Relaxed structures: P-3m1 TiS2(0001) on Fd-3m Ge(111)

4 cells of TiS2(0001) on 3 of Ge(111), with [2-1-10] along [1-21]; the film is strained by +1.5% and +1.5% in the plane and −1.0% along its normal. The learned potential PET-MAD placed the film on the substrate, for up to three pairs of terminations. DFT then relaxed up to 6 Å on each side of the interface, with the rest of the substrate held and the rest of the film rigid, and the same atoms of each slab alone.

The interface (42 Ge, 3 H, 32 S and 16 Ti atoms), relaxed in r2SCAN+rVV10:
93
Lattice="0 6.9296 0 -6.0012 -3.4648 0 0 0 57.6" pbc="T T F"
H -5.991 1.156 6.814
H -1.99 1.156 6.814
H -3.99 4.621 6.814
Ge -5.992 1.157 8.356
Ge -1.992 1.157 8.356
Ge -3.992 4.622 8.356
Ge -5.993 -1.153 9.135
Ge -3.993 2.312 9.135
Ge -1.992 5.776 9.135
Ge -5.994 -1.154 11.58
Ge -3.993 2.311 11.58
Ge -1.993 5.775 11.58
Ge -3.994 0.001 12.402
Ge -5.994 3.465 12.402
Ge -1.993 3.465 12.402
Ge -4.001 0 14.851
Ge 0 0 14.851
Ge -2 3.465 14.851
Ge -4.001 -2.31 15.668
Ge -2 1.155 15.668
Ge 0 4.62 15.668
Ge -4.001 -2.31 18.118
Ge -2 1.155 18.118
Ge 0 4.62 18.118
Ge -2 -1.155 18.934
Ge -4.001 2.31 18.934
Ge 0 2.31 18.934
Ge -2 -1.155 21.384
Ge -4.001 2.31 21.384
Ge 0 2.31 21.384
Ge -4.001 0 22.201
Ge 0 0 22.201
Ge -2 3.465 22.201
Ge -3.963 0.025 24.657
Ge -0.047 0.03 24.657
Ge -2.009 3.419 24.656
Ge -4.007 -2.307 25.392
Ge -0.005 4.623 25.372
Ge -2.006 1.158 25.665
Ge -4.009 -2.305 27.82
Ge -0.008 4.626 27.791
Ge -2.009 1.159 28.295
Ge -5.889 -1.067 28.736
Ge -4.14 2.379 28.739
Ge -1.998 5.633 28.739
S -5.097 -0.615 30.943
S -4.935 2.832 30.944
S -2.003 4.715 30.947
S -2.012 1.155 31.106
Ti -0.012 4.622 32.414
Ti -2.972 -0.573 32.493
Ti -0.027 1.186 32.486
Ti -3.025 2.864 32.489
S -4.014 -2.311 33.799
S -4.03 1.156 33.814
S -1.002 2.898 33.816
S -1.004 6.335 33.818
S -5.013 -0.577 36.716
S -2.013 1.155 36.716
S -5.013 2.888 36.716
S -2.013 4.62 36.716
Ti -3.012 -0.577 38.101
Ti -0.012 1.155 38.101
Ti -3.012 2.887 38.101
Ti -0.012 4.62 38.101
S -4.014 -2.31 39.484
S -1.013 -0.577 39.484
S -4.014 1.155 39.484
S -1.013 2.887 39.484
S -5.013 -0.577 42.382
S -2.013 1.155 42.382
S -5.013 2.888 42.382
S -2.013 4.62 42.382
Ti -3.012 -0.577 43.766
Ti -0.012 1.155 43.766
Ti -3.012 2.887 43.766
Ti -0.012 4.62 43.766
S -4.014 -2.31 45.15
S -1.013 -0.577 45.15
S -4.014 1.155 45.15
S -1.013 2.887 45.15
S -5.014 -0.569 48.042
S -2.013 1.164 48.042
S -5.014 2.896 48.042
S -2.013 4.628 48.042
Ti -3.016 -0.578 49.425
Ti -0.015 1.155 49.425
Ti -3.016 2.887 49.425
Ti -0.015 4.619 49.425
S -4.015 -2.302 50.81
S -1.014 -0.57 50.81
S -4.015 1.163 50.81
S -1.014 2.895 50.81

The strained slab of P-3m1 TiS2(0001) alone (32 S and 16 Ti atoms), relaxed in r2SCAN+rVV10:
48
Lattice="0 6.9296 0 -6.0012 -3.4648 0 0 0 33.6" pbc="T T F"
S -5.022 -0.571 6.924
S -2.021 1.159 6.926
S -5.02 2.892 6.925
S -2.02 4.626 6.924
Ti -2.995 -0.579 8.31
Ti -0.004 1.163 8.309
Ti -3.022 2.885 8.312
Ti -0.012 4.613 8.312
S -4.019 -2.304 9.695
S -1.02 -0.57 9.693
S -4.019 1.162 9.691
S -1.018 2.894 9.692
S -5.011 -0.571 12.582
S -2.01 1.161 12.582
S -5.011 2.893 12.582
S -2.01 4.626 12.582
Ti -3.01 -0.571 13.966
Ti -0.01 1.161 13.966
Ti -3.01 2.893 13.966
Ti -0.01 4.626 13.966
S -4.012 -2.304 15.35
S -1.011 -0.571 15.35
S -4.012 1.161 15.35
S -1.011 2.893 15.35
S -5.011 -0.571 18.247
S -2.01 1.161 18.247
S -5.011 2.893 18.247
S -2.01 4.626 18.247
Ti -3.01 -0.571 19.632
Ti -0.01 1.161 19.632
Ti -3.01 2.893 19.632
Ti -0.01 4.626 19.632
S -4.012 -2.304 21.015
S -1.011 -0.571 21.015
S -4.012 1.161 21.015
S -1.011 2.893 21.015
S -5.012 -0.563 23.908
S -2.011 1.169 23.908
S -5.012 2.902 23.908
S -2.011 4.634 23.908
Ti -3.013 -0.572 25.29
Ti -0.013 1.16 25.29
Ti -3.013 2.893 25.29
Ti -0.013 4.625 25.29
S -4.013 -2.296 26.676
S -1.012 -0.564 26.676
S -4.013 1.168 26.676
S -1.012 2.901 26.676
